Relaxed surfaces of Zr4BN3 (Pm-3m)

Miller indices refer to the conventional cell with roughly a = 4.7 Å. A slab's termination, or an adsorbate's site, needn't be the most stable one. Unless it was free, the lattice is the bulk crystal's, which may come from another functional.

A (310) slab (7 B, 21 N and 28 Zr atoms), relaxed in r2SCAN with the first 20 atoms held:
56
Lattice="4.6568 0 0 0 14.7262 0 0 0 25.3084" pbc="T T F"
Zr 0 4.418 11.182
B 2.328 4.418 11.182
Zr 0 11.781 11.182
N 2.328 11.781 11.182
N 0 2.209 11.918
Zr 2.328 2.209 11.918
N 0 9.572 11.918
Zr 2.328 9.572 11.918
Zr 0 0 12.654
B 2.328 0 12.654
Zr 0 7.363 12.654
N 2.328 7.363 12.654
N 0 5.154 13.39
Zr 2.328 5.154 13.39
N 0 12.517 13.39
Zr 2.328 12.517 13.39
Zr 0 2.945 14.127
N 2.328 2.945 14.127
Zr 0 10.308 14.127
B 2.328 10.308 14.127
Zr 2.328 0.706 7.62
N 0 0.665 7.69
B 2.328 13.285 8.111
N 2.328 5.707 8.308
Zr 0 5.734 8.43
Zr 0 13.293 8.357
Zr 2.328 3.712 9.016
N 0 3.751 8.973
N 0 11.108 9.082
Zr 2.328 11.114 9.084
N 2.328 1.433 9.644
Zr 0 1.552 9.644
B 2.328 8.876 9.566
Zr 0 8.964 9.809
N 0 6.639 10.4
Zr 2.328 6.663 10.376
N 0 13.98 10.421
Zr 2.328 14.004 10.456
N 0 8.074 14.841
Zr 2.328 8.075 14.799
Zr 2.328 0.613 14.987
N 0 0.734 14.972
Zr 0 13.137 15.483
N 2.328 13.172 15.556
Zr 0 5.853 15.727
B 2.328 5.922 15.783
Zr 2.328 3.616 16.199
N 0 3.609 16.253
Zr 2.328 11.076 16.26
N 0 11.111 16.365
Zr 0 8.901 16.841
Zr 0 1.629 16.987
N 2.328 8.896 17.033
B 2.328 1.551 17.195
N 0 6.981 17.754
Zr 2.328 6.97 17.759

A (310) slab (7 B, 21 N and 28 Zr atoms), relaxed in r2SCAN with the first 24 atoms held:
56
Lattice="4.6568 0 0 0 14.7262 0 0 0 24.572" pbc="T T F"
Zr 0 5.89 10.445
N 2.328 5.89 10.445
Zr 0 13.254 10.445
B 2.328 13.254 10.445
N 0 3.682 11.182
Zr 2.328 3.682 11.182
N 0 11.045 11.182
Zr 2.328 11.045 11.182
Zr 0 1.473 11.918
N 2.328 1.473 11.918
Zr 0 8.836 11.918
B 2.328 8.836 11.918
N 0 6.627 12.654
Zr 2.328 6.627 12.654
N 0 13.99 12.654
Zr 2.328 13.99 12.654
Zr 0 4.418 13.39
B 2.328 4.418 13.39
Zr 0 11.781 13.39
N 2.328 11.781 13.39
N 0 2.209 14.127
Zr 2.328 2.209 14.127
N 0 9.572 14.127
Zr 2.328 9.572 14.127
B 2.328 7.289 7.374
Zr 0 7.194 7.583
N 2.328 14.479 7.581
Zr 0 14.485 7.704
N 0 12.465 8.216
N 0 5.214 8.324
Zr 2.328 12.452 8.31
Zr 2.328 5.198 8.358
B 2.328 2.962 8.834
N 2.328 10.35 9.03
Zr 0 3.041 9.077
Zr 0 10.384 9.107
Zr 2.328 0.754 9.622
N 0 8.092 9.609
Zr 2.328 8.199 9.592
N 0 0.749 9.671
N 2.328 7.38 14.929
Zr 0 7.247 14.951
Zr 0 14.664 15.008
B 2.328 0.016 15.053
Zr 2.328 12.434 15.487
N 0 12.453 15.494
N 0 5.131 15.589
Zr 2.328 5.108 15.575
Zr 0 2.98 16.146
Zr 0 10.259 16.202
N 2.328 2.991 16.329
B 2.328 10.28 16.448
N 0 8.173 16.885
N 0 1.038 17.041
Zr 2.328 1.048 17.041
Zr 2.328 8.127 16.952

A (110) slab (4 B, 12 N and 16 Zr atoms), relaxed in r2SCAN:
32
Lattice="4.6568 0 0 0 6.5858 0 0 0 28.1715" pbc="T T F"
N 0 4.771 7.703
Zr 2.328 4.779 7.69
B 2.328 6.582 8.982
N 2.328 3.398 9.198
Zr 0 6.487 9.177
Zr 0 3.383 9.297
Zr 2.328 1.684 10.712
N 0 1.608 10.782
N 0 4.985 10.786
Zr 2.328 5.015 10.858
Zr 0 0.04 12.414
N 2.328 0.043 12.439
B 2.328 3.304 12.422
Zr 0 3.292 12.463
Zr 2.328 1.646 14.057
N 0 1.669 14.074
Zr 2.328 4.939 14.115
N 0 4.962 14.098
B 2.328 0.011 15.749
N 2.328 3.336 15.733
Zr 0 6.585 15.709
Zr 0 3.333 15.757
Zr 2.328 1.722 17.314
N 0 1.693 17.386
N 0 4.901 17.389
Zr 2.328 4.976 17.46
Zr 0 0.09 18.874
N 2.328 0.105 18.973
Zr 0 3.194 18.994
B 2.328 3.289 19.189
N 0 1.478 20.468
Zr 2.328 1.486 20.481
